Relaxed structures from a DFT study of a regular Si-Si bond near the interface of nitrided SiO2 on Si(001)

They can include metastable forms and reference structures, such as a clean host or a free molecule. Learned potentials proposed many of the starting structures, and made any amorphous part.

A reaction's end (H7N9O79Si169), relaxed in r2SCAN:
264
Lattice="12.1738 0 0 0 12.1738 0 0.1774 0.0424 29.7856" pbc="T T T"
O 0.748 5.77 0.128
O 4.86 9.854 0.166
O 7.212 2.597 0.3
Si 10.695 11.728 0.334
Si 1.611 0.293 0.368
Si 4.036 5.391 0.547
Si 8.761 3.055 0.55
O 1.298 3.412 0.631
Si 10.771 7.882 0.596
Si 6.357 10.372 0.609
Si 5.779 1.918 0.661
Si 8.489 6.999 0.726
Si 3.417 9.283 0.724
Si 0.077 6.341 1.555
Si 9.79 1.268 1.729
Si 1.412 2.216 1.744
Si 10.942 9.881 1.805
Si 4.853 3.67 1.897
Si 8.611 4.969 1.882
Si 3.758 7.295 1.874
Si 7.346 8.65 1.896
Si 6.101 0.044 1.999
Si 2.417 10.942 1.965
Si 11.641 1.853 3.094
Si 10.56 5.446 3.084
Si 1.838 6.762 3.12
Si 8.024 0.628 3.211
Si 3.078 2.98 3.247
Si 6.735 4.332 3.192
Si 5.556 7.928 3.24
Si 9.161 9.295 3.237
Si 0.592 10.311 3.242
Si 4.237 11.653 3.297
Si 9.852 7.337 4.432
Si 0.033 0.038 4.523
Si 7.375 2.485 4.528
Si 11.053 3.656 4.518
Si 2.428 4.893 4.483
Si 6.146 6.115 4.595
Si 1.248 8.515 4.58
Si 4.894 9.771 4.564
Si 3.699 1.258 4.686
Si 8.575 11.039 4.652
Si 1.833 0.633 5.948
Si 5.572 1.876 5.947
Si 9.203 3.09 5.883
Si 0.658 4.287 5.907
Si 4.267 5.502 5.878
Si 8.026 6.733 5.858
Si 11.591 7.933 5.906
Si 3.081 9.147 5.922
Si 6.718 10.396 5.932
Si 10.425 11.628 5.951
Si 7.378 8.549 7.238
Si 6.135 0.038 7.303
Si 9.8 1.281 7.279
Si 1.257 2.479 7.29
Si 4.914 3.707 7.275
Si 8.595 4.918 7.252
Si 12.203 6.115 7.258
Si 3.687 7.317 7.272
Si 11.016 9.769 7.275
Si 2.467 10.971 7.281
Si 7.979 0.644 8.631
Si 3.091 3.082 8.641
Si 6.75 4.333 8.619
Si 10.399 5.526 8.636
Si 1.846 6.726 8.624
Si 5.545 7.935 8.599
Si 9.18 9.171 8.624
Si 0.661 10.359 8.65
Si 4.293 11.595 8.637
Si 11.611 1.883 8.652
Si 12.225 0.03 9.979
Si 3.676 1.244 9.992
Si 7.36 2.483 9.956
Si 11.018 3.717 9.998
Si 2.468 4.92 9.994
Si 6.148 6.152 10.01
Si 9.78 7.351 9.996
Si 1.256 8.533 10.016
Si 4.925 9.753 9.972
Si 8.579 10.989 9.993
Si 5.527 1.863 11.294
Si 9.181 3.113 11.316
Si 4.283 5.584 11.343
Si 3.107 9.13 11.347
Si 6.741 10.381 11.34
Si 10.415 11.59 11.34
Si 1.857 0.622 11.368
Si 0.666 4.287 11.379
Si 7.97 6.767 11.39
Si 11.591 7.945 11.377
Si 9.822 1.285 12.63
Si 4.895 3.714 12.589
Si 6.112 0.043 12.667
Si 1.263 2.443 12.744
Si 8.565 4.905 12.715
Si 12.215 6.113 12.727
Si 10.997 9.782 12.742
Si 2.471 10.936 12.692
Si 3.712 7.378 12.807
Si 7.36 8.602 12.763
Si 7.97 0.748 13.922
Si 3.166 3.058 14.001
Si 6.645 4.365 13.975
Si 4.28 11.572 14.029
Si 11.599 1.788 14.097
Si 10.407 5.454 14.086
Si 1.836 6.724 14.124
Si 9.174 9.259 14.139
Si 0.683 10.289 14.094
Si 5.563 8.026 14.186
Si 7.198 2.541 15.263
Si 3.746 1.234 15.368
Si 2.505 4.832 15.359
Si 9.795 7.314 15.368
Si 8.594 11.241 15.403
Si 0.098 12.089 15.441
Si 10.996 3.622 15.486
Si 6.136 6.091 15.463
Si 1.208 8.502 15.575
Si 4.973 9.919 15.557
Si 5.722 1.321 16.629
Si 9.041 2.905 16.582
Si 1.855 0.874 16.695
H 9.138 1.424 16.665
Si 0.854 3.844 16.695
Si 4.159 5.818 16.715
Si 7.93 6.971 16.703
Si 6.632 11.263 16.726
Si 3.204 8.895 16.802
Si 10.399 11.919 16.841
Si 11.417 8.027 16.883
H 10.868 9.404 16.897
O 3.711 7.357 17.028
O 7.26 8.489 17.01
O 1.339 2.357 17.217
H 10.86 1.015 17.493
H 5.538 1.915 17.98
O 0.74 4.84 17.975
O 2.294 12.118 17.981
O 8.829 3.438 18.14
O 4.235 5.156 18.21
N 9.948 11.03 18.29
N 3.023 9.476 18.45
O 0.419 10.389 18.445
N 7.161 10.794 18.387
Si 7.043 9.076 18.523
Si 1.958 10.772 18.824
Si 8.408 6.627 18.999
O 5.57 8.687 19.029
Si 8.505 11.603 19.096
O 8.336 1.074 19.178
Si 11.204 7.402 19.263
Si 11.215 10.446 19.299
O 8.121 8.219 19.413
Si 8.366 2.676 19.506
O 7.173 5.726 19.512
Si 0.857 5.165 19.552
Si 4.074 8.711 19.613
Si 3.818 5.564 19.731
N 9.955 6.15 19.652
O 0.443 6.73 19.742
O 6.882 3.176 19.986
O 3.703 7.166 19.95
O 2.36 4.928 20.084
N 10.991 8.914 20.135
O 11.892 4.285 20.295
O 1.988 11.039 20.416
O 11.322 11.632 20.421
Si 6.551 4.669 20.558
O 8.722 11.164 20.649
Si 10.37 4.749 20.687
O 4.957 4.896 20.673
N 9.402 3.253 20.785
O 4.049 9.595 20.98
Si 10.071 11.629 21.456
Si 2.927 10.564 21.642
O 7.343 4.986 21.941
Si 10.734 8.941 21.859
O 9.851 0.861 22.126
O 10.488 5.313 22.225
Si 9.32 2.366 22.31
O 9.427 8.113 22.312
O 3.488 11.926 22.301
O 10.453 10.437 22.454
O 12.036 8.425 22.673
O 2.155 9.701 22.757
O 7.852 2.217 23.027
O 5.848 0.49 23.092
O 10.381 2.993 23.339
Si 7.028 5.63 23.389
Si 10.987 4.474 23.523
O 5.432 5.49 23.462
Si 4.308 0.308 23.562
O 0.421 4.428 23.6
O 7.381 7.204 23.559
Si 0.967 9.098 23.65
Si 8.702 8.131 23.771
Si 6.99 1.217 23.989
O 2.887 5.242 24.012
O 3.854 1.765 24.149
O 8.374 9.631 24.321
O 7.781 4.772 24.54
O 7.926 0.065 24.577
Si 4.364 5.42 24.64
O 1.483 7.922 24.63
O 0.389 10.275 24.582
Si 1.562 4.634 24.714
H 9.579 7.485 24.74
O 4.141 11.391 24.747
O 10.368 5.034 24.903
O 10.291 11.426 25.087
O 6.186 1.954 25.233
Si 8.733 10.981 25.161
Si 4.625 2.451 25.433
O 1.873 3.288 25.545
O 4.65 4.073 25.496
O 4.527 6.78 25.5
Si 8.972 4.637 25.636
Si 11.669 10.917 25.75
O 1.072 5.644 25.855
O 5.356 9.385 25.889
Si 0.907 7.22 25.97
Si 4.347 10.642 26.148
O 9.05 3.138 26.244
O 11.509 7.463 26.213
Si 5.267 7.858 26.462
O 0.354 12.066 26.488
O 2.969 9.983 26.714
O 8.364 10.756 26.716
O 8.72 5.649 26.849
O 6.749 7.363 26.791
N 3.767 2.035 26.892
O 11.271 9.891 26.927
Si 2.288 2.932 27.072
O 1.703 7.743 27.261
O 9.223 8.197 27.261
Si 10.821 8.408 27.325
O 4.843 11.736 27.254
O 10.793 1.493 27.477
Si 8.154 7.008 27.484
Si 9.388 2.268 27.578
O 1.149 2.031 27.741
Si 2.868 8.722 27.74
Si 12.24 0.852 27.763
N 8.227 1.05 27.845
H 7.261 1.346 27.773
O 4.302 7.949 27.765
Si 4.204 0.841 28.045
O 2.345 4.25 28.041
Si 8.438 11.553 28.124
O 9.529 3.319 28.824
O 11.356 8.08 28.799
O 9.857 11.334 28.9
O 2.941 0.413 28.969
O 5.342 1.479 29.004
O 7.287 10.862 29.026
O 7.935 6.79 29.056
H 5.125 5.632 29.175
O 2.559 9.184 29.243
N 0.208 0.113 29.345
Si 2.096 4.705 29.597

A reaction's end (H7N9O79Si169), relaxed in HSE06:
264
Lattice="12.1738 0 0 0 12.1738 0 0.1774 0.0424 29.7856" pbc="T T T"
O 0.737 5.75 0.159
O 4.876 9.831 0.187
O 7.216 2.587 0.337
Si 10.701 11.728 0.343
Si 1.612 0.293 0.377
Si 8.763 3.044 0.575
Si 4.021 5.372 0.577
Si 10.767 7.878 0.615
Si 6.368 10.36 0.626
Si 5.781 1.911 0.681
O 1.285 3.396 0.666
Si 3.425 9.27 0.729
Si 8.495 6.987 0.75
Si 0.071 6.335 1.577
Si 9.794 1.257 1.751
Si 1.409 2.199 1.772
Si 10.943 9.878 1.818
Si 4.855 3.659 1.921
Si 8.613 4.957 1.906
Si 3.754 7.285 1.891
Si 7.351 8.638 1.917
Si 6.102 0.032 2.015
Si 2.421 10.931 1.967
Si 11.641 1.838 3.119
Si 10.56 5.438 3.105
Si 1.837 6.754 3.138
Si 8.027 0.612 3.228
Si 6.738 4.32 3.212
Si 3.08 2.964 3.267
Si 5.557 7.913 3.253
Si 9.168 9.284 3.254
Si 0.598 10.3 3.252
Si 4.237 11.638 3.308
Si 0.037 0.021 4.539
Si 7.38 2.47 4.543
Si 11.057 3.647 4.535
Si 2.431 4.881 4.495
Si 9.858 7.327 4.452
Si 6.149 6.103 4.611
Si 1.252 8.506 4.595
Si 4.898 9.757 4.575
Si 3.702 1.24 4.7
Si 8.579 11.024 4.669
Si 9.208 3.078 5.897
Si 0.664 4.276 5.921
Si 4.27 5.486 5.888
Si 8.028 6.721 5.873
Si 11.602 7.917 5.925
Si 3.088 9.132 5.933
Si 6.723 10.377 5.944
Si 1.837 0.617 5.962
Si 5.576 1.857 5.956
Si 10.431 11.61 5.966
Si 6.143 0.021 7.311
Si 9.807 1.267 7.289
Si 1.264 2.467 7.298
Si 4.918 3.689 7.28
Si 8.603 4.908 7.266
Si 0.048 6.1 7.281
Si 3.693 7.3 7.28
Si 7.376 8.532 7.257
Si 11.021 9.751 7.29
Si 2.474 10.954 7.291
Si 7.987 0.627 8.638
Si 3.096 3.069 8.648
Si 6.754 4.313 8.622
Si 10.41 5.514 8.649
Si 1.872 6.706 8.65
Si 5.54 7.913 8.618
Si 9.184 9.148 8.635
Si 4.303 11.579 8.641
Si 11.62 1.868 8.658
Si 0.671 10.335 8.659
Si 3.688 1.231 9.988
Si 7.371 2.469 9.958
Si 11.033 3.705 10.004
Si 2.509 4.901 10.024
Si 6.153 6.122 10.019
Si 9.789 7.334 10.017
Si 1.263 8.512 10.033
Si 4.905 9.734 9.982
Si 8.582 10.968 9.993
Si 0.065 12.186 9.976
Si 5.534 1.854 11.292
Si 9.194 3.096 11.316
Si 6.736 10.344 11.322
Si 10.427 11.568 11.327
Si 1.875 0.604 11.358
Si 0.684 4.288 11.377
Si 4.329 5.543 11.4
Si 7.975 6.72 11.394
Si 11.602 7.93 11.399
Si 3.089 9.127 11.384
Si 9.843 1.26 12.607
Si 6.09 12.182 12.622
Si 1.315 2.444 12.706
Si 4.99 3.676 12.671
Si 8.591 4.873 12.739
Si 12.218 6.095 12.749
Si 7.344 8.555 12.736
Si 2.427 10.939 12.738
Si 3.715 7.361 12.818
Si 11.002 9.777 12.751
Si 7.968 0.659 13.839
Si 11.65 1.815 14.025
Si 3.193 3.055 14.007
Si 4.28 11.553 14.019
Si 6.775 4.25 14.102
Si 10.419 5.418 14.121
Si 1.829 6.743 14.132
Si 9.164 9.183 14.085
Si 5.572 7.98 14.186
Si 0.615 10.357 14.183
Si 7.417 2.356 15.342
Si 2.529 4.853 15.345
Si 8.54 11.133 15.291
Si 3.768 1.219 15.357
Si 9.789 7.295 15.367
Si 12.191 0.056 15.513
Si 11.049 3.562 15.477
Si 6.169 6.051 15.482
Si 4.966 9.883 15.538
Si 1.183 8.529 15.589
Si 5.765 1.273 16.598
Si 1.878 0.914 16.713
Si 9.369 2.406 16.66
Si 0.894 3.87 16.682
Si 4.173 5.83 16.707
Si 7.93 6.979 16.716
Si 6.631 11.219 16.672
Si 10.121 12.179 16.682
Si 3.192 8.899 16.796
Si 11.375 8.086 16.872
H 10.793 9.458 16.925
O 3.714 7.367 17.005
O 7.239 8.486 17.008
O 1.439 2.415 17.228
H 5.586 1.833 17.963
O 0.719 4.865 17.958
O 2.324 12.149 17.985
O 9.016 3.213 18.088
O 4.229 5.175 18.202
N 9.972 11.349 18.234
N 7.197 10.805 18.333
N 3.013 9.494 18.438
O 0.42 10.466 18.387
Si 7.041 9.104 18.509
Si 1.959 10.801 18.811
H 11.661 2.115 18.894
Si 8.411 6.686 19.011
O 5.57 8.754 19.034
Si 8.48 11.67 19.078
Si 11.186 7.465 19.225
Si 11.196 10.564 19.2
O 8.204 1.097 19.273
H 11.554 1.487 19.276
O 8.129 8.276 19.4
Si 8.385 2.699 19.492
Si 0.841 5.228 19.525
O 7.157 5.831 19.541
Si 4.072 8.745 19.606
Si 3.813 5.596 19.717
N 9.951 6.206 19.663
O 0.429 6.795 19.691
O 6.909 3.284 19.874
O 3.721 7.197 19.931
N 10.954 9.009 20.042
O 2.343 4.992 20.062
O 11.886 4.363 20.296
O 1.981 11.053 20.404
O 11.341 11.67 20.396
Si 6.547 4.725 20.535
O 8.756 11.152 20.593
Si 10.364 4.803 20.698
O 4.95 4.923 20.655
N 9.389 3.307 20.786
O 4.033 9.615 20.977
Si 10.077 11.665 21.412
Si 2.91 10.58 21.638
Si 10.719 9.013 21.78
O 7.322 4.983 21.936
O 9.832 0.901 22.057
O 10.485 5.333 22.244
O 9.417 8.185 22.248
Si 9.309 2.398 22.294
O 3.473 11.935 22.308
O 10.453 10.49 22.422
O 12.026 8.485 22.577
O 2.142 9.719 22.755
O 7.853 2.22 23.024
O 5.837 0.511 23.076
O 10.382 3 23.325
Si 7.037 5.639 23.384
Si 10.982 4.479 23.533
O 5.441 5.533 23.466
O 7.433 7.2 23.541
Si 4.305 0.311 23.564
O 0.414 4.438 23.626
Si 0.926 9.12 23.61
Si 8.733 8.161 23.726
Si 6.981 1.224 23.978
O 2.891 5.25 24.009
O 3.843 1.758 24.163
O 8.371 9.638 24.316
O 7.777 4.768 24.534
O 7.902 0.062 24.57
Si 4.368 5.432 24.636
O 1.392 7.926 24.59
O 0.351 10.288 24.555
Si 1.57 4.65 24.723
H 9.658 7.531 24.661
O 4.171 11.389 24.747
O 10.351 5.021 24.913
O 10.267 11.435 25.09
O 6.178 1.957 25.22
Si 8.713 10.986 25.162
Si 4.622 2.456 25.433
O 4.657 4.077 25.475
O 4.526 6.783 25.507
O 1.885 3.31 25.558
Si 8.955 4.631 25.642
Si 11.643 10.91 25.74
O 1.105 5.668 25.863
O 5.352 9.386 25.914
Si 0.878 7.236 25.96
O 11.482 7.418 26.244
Si 4.357 10.655 26.156
O 9.039 3.142 26.27
Si 5.251 7.858 26.478
O 0.323 12.043 26.501
O 2.977 10.011 26.725
O 8.352 10.771 26.721
O 8.685 5.647 26.846
O 6.721 7.36 26.842
N 3.776 2.055 26.903
O 11.247 9.859 26.893
Si 2.288 2.934 27.082
O 1.671 7.808 27.229
O 9.202 8.183 27.26
Si 10.798 8.389 27.331
O 4.839 11.756 27.259
O 10.797 1.508 27.491
Si 8.136 6.999 27.503
Si 9.389 2.272 27.599
O 1.155 2.008 27.718
Si 2.853 8.745 27.737
Si 12.234 0.845 27.767
H 7.268 1.347 27.801
O 4.267 7.943 27.762
N 8.232 1.051 27.868
Si 4.206 0.858 28.057
O 2.327 4.231 28.076
Si 8.444 11.553 28.136
O 11.321 8.093 28.815
O 9.527 3.312 28.852
O 9.867 11.34 28.905
O 2.947 0.437 28.987
O 5.342 1.487 29.022
O 7.954 6.774 29.078
O 7.309 10.856 29.053
H 5.101 5.618 29.2
O 2.567 9.187 29.249
N 0.21 0.118 29.354
Si 2.081 4.685 29.629

A reaction's end (H7N9O79Si169), relaxed in HSE06:
264
Lattice="12.1738 0 0 0 12.1738 0 0.1774 0.0424 29.7856" pbc="T T T"
O 0.739 5.754 0.157
O 4.873 9.841 0.189
O 7.212 2.593 0.334
Si 10.7 11.736 0.346
Si 1.611 0.299 0.38
Si 8.759 3.053 0.573
Si 4.024 5.383 0.574
Si 10.77 7.883 0.62
Si 6.365 10.369 0.627
Si 5.778 1.917 0.679
O 1.293 3.402 0.66
Si 3.426 9.278 0.736
Si 8.497 6.994 0.751
Si 0.073 6.337 1.575
Si 9.791 1.267 1.748
Si 1.41 2.208 1.77
Si 10.942 9.886 1.818
Si 4.853 3.666 1.917
Si 8.611 4.964 1.905
Si 3.754 7.292 1.893
Si 7.348 8.646 1.912
Si 6.099 0.04 2.015
Si 2.419 10.939 1.969
Si 11.64 1.848 3.113
Si 10.561 5.443 3.099
Si 1.836 6.761 3.136
Si 8.024 0.622 3.224
Si 6.734 4.328 3.209
Si 9.162 9.294 3.247
Si 3.079 2.974 3.265
Si 5.557 7.923 3.252
Si 0.595 10.309 3.25
Si 4.234 11.649 3.308
Si 9.853 7.335 4.437
Si 0.034 0.031 4.533
Si 7.375 2.479 4.538
Si 11.055 3.653 4.53
Si 2.429 4.889 4.493
Si 6.145 6.111 4.607
Si 1.248 8.514 4.59
Si 4.893 9.767 4.571
Si 3.699 1.251 4.699
Si 8.574 11.036 4.663
Si 9.203 3.086 5.89
Si 0.661 4.282 5.915
Si 4.267 5.497 5.885
Si 8.029 6.729 5.861
Si 11.59 7.93 5.91
Si 3.082 9.141 5.928
Si 6.717 10.391 5.938
Si 1.832 0.626 5.957
Si 5.573 1.869 5.954
Si 10.426 11.622 5.958
Si 7.379 8.543 7.238
Si 6.136 0.032 7.308
Si 9.802 1.276 7.282
Si 1.258 2.473 7.294
Si 4.913 3.701 7.278
Si 8.595 4.914 7.255
Si 12.203 6.111 7.258
Si 3.687 7.311 7.276
Si 11.016 9.764 7.279
Si 2.468 10.963 7.285
Si 7.982 0.638 8.632
Si 3.091 3.076 8.643
Si 6.75 4.327 8.618
Si 10.4 5.52 8.634
Si 1.844 6.718 8.622
Si 5.548 7.927 8.596
Si 9.18 9.165 8.622
Si 4.294 11.588 8.638
Si 11.613 1.877 8.653
Si 0.662 10.349 8.652
Si 12.229 0.023 9.975
Si 3.677 1.238 9.989
Si 7.362 2.478 9.952
Si 11.019 3.713 9.994
Si 2.463 4.914 9.992
Si 6.147 6.144 10.006
Si 9.781 7.344 9.99
Si 1.256 8.521 10.015
Si 4.929 9.745 9.966
Si 8.581 10.982 9.988
Si 5.528 1.858 11.288
Si 9.183 3.109 11.308
Si 4.278 5.58 11.333
Si 3.112 9.117 11.335
Si 6.743 10.376 11.332
Si 10.419 11.578 11.33
Si 1.859 0.614 11.363
Si 0.664 4.278 11.379
Si 7.972 6.758 11.38
Si 11.591 7.929 11.373
Si 9.829 1.276 12.611
Si 4.888 3.711 12.573
Si 6.117 0.039 12.658
Si 1.262 2.433 12.739
Si 8.566 4.9 12.707
Si 12.207 6.099 12.731
Si 7.36 8.593 12.747
Si 11.004 9.769 12.728
Si 2.484 10.924 12.673
Si 3.71 7.369 12.801
Si 7.977 0.755 13.903
Si 3.166 3.052 13.99
Si 6.636 4.371 13.951
Si 4.286 11.564 14.015
Si 11.599 1.762 14.085
Si 10.4 5.431 14.094
Si 1.834 6.712 14.118
Si 9.177 9.244 14.114
Si 0.702 10.262 14.067
Si 5.565 8.022 14.172
Si 7.194 2.55 15.23
Si 3.751 1.225 15.348
Si 2.499 4.82 15.35
Si 6.135 6.091 15.448
Si 9.79 7.309 15.361
Si 8.606 11.232 15.36
Si 0.129 12.058 15.41
Si 10.977 3.577 15.486
Si 4.984 9.914 15.541
Si 1.214 8.492 15.567
Si 5.734 1.31 16.59
Si 9.006 2.882 16.588
Si 1.865 0.861 16.678
H 8.975 1.411 16.736
Si 0.843 3.821 16.679
Si 4.157 5.816 16.695
Si 7.922 6.973 16.698
Si 6.655 11.259 16.69
Si 3.214 8.894 16.791
Si 10.421 11.871 16.769
Si 11.409 8.045 16.866
H 10.867 9.428 16.869
O 3.717 7.357 17.001
O 7.247 8.486 17.002
O 1.335 2.336 17.193
H 10.798 1.046 17.288
H 5.552 1.897 17.944
O 0.731 4.815 17.959
O 2.302 12.11 17.964
O 8.804 3.464 18.13
O 4.237 5.16 18.19
N 7.199 10.807 18.347
N 9.985 11.073 18.267
N 3.038 9.477 18.438
O 0.439 10.375 18.443
Si 7.055 9.094 18.509
Si 1.974 10.771 18.816
Si 8.407 6.636 18.994
O 5.586 8.738 19.039
Si 8.531 11.632 19.063
O 8.346 1.097 19.176
Si 11.197 7.414 19.245
Si 11.23 10.454 19.284
O 8.127 8.229 19.392
Si 8.362 2.698 19.498
Si 0.852 5.171 19.525
O 7.181 5.741 19.527
N 9.956 6.164 19.643
Si 4.087 8.723 19.607
Si 3.822 5.572 19.709
O 0.44 6.736 19.696
O 3.729 7.173 19.924
O 6.879 3.188 19.984
O 2.358 4.951 20.056
N 10.987 8.925 20.118
O 11.891 4.303 20.283
O 2.012 11.05 20.404
O 11.347 11.633 20.409
Si 6.548 4.678 20.558
O 8.748 11.179 20.609
Si 10.373 4.765 20.681
O 4.953 4.903 20.655
N 9.399 3.275 20.776
O 4.039 9.584 20.984
Si 10.086 11.645 21.427
Si 2.925 10.562 21.642
Si 10.724 8.961 21.842
O 7.324 4.986 21.95
O 9.867 0.881 22.084
O 10.501 5.316 22.22
Si 9.324 2.374 22.294
O 9.417 8.142 22.303
O 3.491 11.913 22.314
O 10.445 10.456 22.432
O 12.021 8.45 22.661
O 2.138 9.706 22.75
O 7.863 2.204 23.019
O 5.846 0.495 23.088
O 10.384 2.996 23.324
Si 7.024 5.638 23.394
Si 10.984 4.475 23.521
O 5.427 5.519 23.466
Si 4.313 0.298 23.571
O 0.416 4.432 23.624
O 7.397 7.204 23.561
Si 0.946 9.115 23.645
Si 8.705 8.147 23.767
Si 6.989 1.218 23.982
O 2.884 5.256 24.022
O 3.848 1.746 24.163
O 8.361 9.637 24.332
O 7.767 4.773 24.546
O 7.914 0.065 24.583
Si 4.364 5.427 24.644
O 1.441 7.937 24.631
O 0.377 10.294 24.578
Si 1.563 4.647 24.727
H 9.601 7.511 24.725
O 4.168 11.38 24.756
O 10.347 5.03 24.893
O 10.276 11.421 25.093
O 6.183 1.958 25.219
Si 8.719 10.985 25.172
Si 4.625 2.45 25.432
O 4.652 4.07 25.479
O 4.536 6.774 25.519
O 1.884 3.306 25.56
Si 8.959 4.639 25.639
Si 11.654 10.915 25.753
O 1.084 5.66 25.866
O 5.356 9.381 25.921
Si 0.892 7.231 25.979
O 11.495 7.44 26.244
Si 4.355 10.645 26.165
O 9.048 3.15 26.266
Si 5.261 7.853 26.485
O 0.326 12.059 26.505
O 2.977 9.993 26.73
O 8.358 10.774 26.73
O 8.706 5.655 26.846
O 6.735 7.361 26.841
N 3.777 2.05 26.903
O 11.262 9.873 26.915
Si 2.293 2.936 27.084
O 1.687 7.775 27.26
O 9.213 8.193 27.272
Si 10.809 8.4 27.34
O 4.833 11.748 27.267
O 10.798 1.518 27.497
Si 8.15 7.004 27.505
Si 9.39 2.282 27.599
O 1.157 2.018 27.73
Si 2.862 8.731 27.749
Si 12.235 0.857 27.774
H 7.269 1.356 27.804
O 4.282 7.939 27.774
N 8.234 1.06 27.866
Si 4.205 0.855 28.059
O 2.338 4.237 28.072
Si 8.444 11.563 28.141
O 9.523 3.324 28.85
O 11.332 8.092 28.821
O 9.865 11.347 28.911
O 2.945 0.438 28.99
O 5.342 1.488 29.02
O 7.961 6.774 29.078
O 7.305 10.87 29.055
H 5.107 5.628 29.201
O 2.57 9.186 29.256
N 0.209 0.126 29.358
Si 2.086 4.693 29.625
